Relaxed crystal structures

Sc5O (C2/c), relaxed in r2SCAN:
{"group": "C2/c", "cell": {"a": 8.593, "b": 7.701, "c": 8.46, "beta": 119.12}, "sites": [["Sc", "4e", 0, 0.0614, 0.25], ["Sc", "8f", 0.0366, 0.2875, 0.9598], ["Sc", "8f", 0.2098, 0.4331, 0.3473], ["O", "4a", 0, 0, 0]]}

Fe8Ir (R-3), relaxed in r2SCAN:
{"group": "R-3", "cell": {"a": 7.09, "c": 7.528}, "sites": [["Ir", "3a", 0, 0, 0], ["Fe", "6c", 0, 0, 0.3365], ["Fe", "18f", 0.3371, -0.0005, 0.1123]]}
